Relaxed point defects in WCd3N4 (I-42m)

Each is one defect in a periodic cell, named by the atoms that it adds and removes. Nearby atoms may have rearranged, and its site needn't be the most stable one. Unless it was free, the lattice is the bulk crystal's, which may come from another functional.

W in place of one N atom (Cd24N31W9, charge +6, atomic moments summing to 0.8 μB), loosely relaxed in r2SCAN:
64
Lattice="-9.9972 0 0 0 -9.9972 0 -4.9986 -4.9986 9.7714" pbc="T T T"
Cd -7.424 -2.501 0.008
Cd -2.59 -2.454 0.038
W -5.015 -0.049 0.026
Cd -7.224 -7.594 0.171
W -9.83 -0.144 0.181
N -0.99 -6.181 0.932
N -6.058 -6.05 1.133
N -3.898 -3.93 1.066
N -8.91 -3.823 1.124
N -6.118 -1.114 1.102
N -1.081 -1.089 1.058
N -3.973 -9.002 1.188
Cd -2.522 -4.997 2.447
Cd -7.406 -10.077 2.543
Cd -2.517 -10.012 2.511
Cd -4.996 -7.488 2.528
Cd -7.463 -4.96 2.492
Cd -4.991 -2.543 2.46
Cd -9.999 -2.444 2.538
Cd -9.827 -7.658 2.722
N -11.376 -3.619 3.749
N -3.596 -11.457 3.817
N -8.615 -11.374 3.839
N -11.364 -8.657 3.837
N -6.446 -8.569 3.806
N -3.503 -6.449 3.772
N -8.55 -6.349 3.837
N -6.408 -3.549 3.857
Cd -4.974 -9.96 4.828
Cd -4.994 -5.081 4.78
W -2.476 -2.551 4.837
W -7.523 -12.473 4.899
W -12.454 -7.53 4.889
W -7.481 -7.465 4.918
Cd -9.999 -4.985 4.921
Cd -9.976 -10.02 5.014
N -6.477 -11.293 5.941
N -3.504 -3.736 5.879
N -11.448 -11.457 5.958
N -3.573 -8.607 5.961
N -8.578 -8.528 5.98
N -11.396 -6.444 5.962
N -6.386 -6.379 5.986
N -8.567 -3.574 5.998
Cd -5.01 -12.566 6.758
Cd -4.957 -7.461 7.238
Cd -10.042 -12.524 7.273
Cd -12.442 -10 7.265
Cd -7.502 -9.919 7.338
Cd -9.994 -7.495 7.347
Cd -12.46 -5.033 7.314
Cd -7.504 -5.007 7.317
N -8.975 -11.008 8.605
N -11.079 -13.947 8.703
N -14.026 -11.223 8.73
N -11.142 -8.918 8.693
N -6.079 -8.758 8.727
N -13.915 -6.102 8.736
N -8.9 -6.058 8.702
N -5.977 -13.855 8.79
Cd -8.026 -12.552 9.72
W -5.088 -12.447 9.661
W -14.954 -9.735 9.746
W -10.022 -9.969 9.767

W in place of one Cd atom (Cd23N32W9, charge +4), loosely relaxed in r2SCAN:
64
Lattice="-9.9972 0 0 0 -9.9972 0 -4.9986 -4.9986 9.7714" pbc="T T T"
W -5.024 -9.995 0.013
W -0.023 -9.947 0.026
W -9.981 -5.048 0.03
W -4.975 -5.006 0.014
N -8.913 -3.94 1.032
N -1.086 -1.061 1.03
N -3.956 -8.91 1.113
N -6.048 -6.089 1.111
N -3.887 -3.919 1.086
N -6.117 -1.081 1.084
N -9.089 -8.715 1.324
N -0.911 -6.283 1.333
Cd -2.553 -10.052 2.385
W -10.002 -7.504 2.443
Cd -7.448 -4.948 2.389
Cd -9.996 -2.496 2.394
Cd -5.001 -2.5 2.441
Cd -7.448 -10.044 2.491
Cd -5 -7.497 2.486
Cd -2.551 -4.947 2.493
N -11.217 -8.416 3.55
N -8.78 -6.59 3.55
N -8.588 -11.445 3.768
N -3.582 -11.381 3.798
N -3.56 -6.415 3.847
N -6.419 -3.615 3.8
N -11.408 -3.543 3.769
N -6.438 -8.583 3.852
W -12.445 -7.48 4.85
W -2.494 -12.472 4.869
Cd -9.945 -10.084 4.921
Cd -4.983 -10.011 4.909
W -7.547 -7.516 4.853
Cd -5.014 -4.985 4.91
Cd -10.051 -4.908 4.916
W -7.504 -2.522 4.868
N -6.43 -11.417 5.937
N -8.604 -8.574 5.936
N -3.52 -8.561 5.919
N -11.395 -6.416 5.931
N -6.478 -6.431 5.917
N -3.573 -3.573 5.937
N -11.412 -11.383 5.958
N -8.588 -3.608 5.955
Cd -9.998 -12.494 7.329
Cd -5.002 -12.491 7.279
Cd -12.475 -9.986 7.339
Cd -7.493 -10.019 7.315
Cd -4.998 -7.496 7.326
Cd -12.514 -4.972 7.316
Cd -7.529 -5.011 7.334
Cd -10.001 -7.493 7.371
N -11.109 -13.911 8.697
N -6.082 -13.893 8.713
N -13.921 -11.103 8.724
N -8.881 -11.085 8.704
N -6.063 -8.975 8.733
N -11.073 -8.926 8.715
N -8.92 -6.073 8.72
N -13.927 -6.019 8.741
Cd -7.585 -12.555 9.736
Cd -12.411 -12.448 9.735
Cd -12.481 -7.487 9.745
Cd -7.513 -7.517 9.741
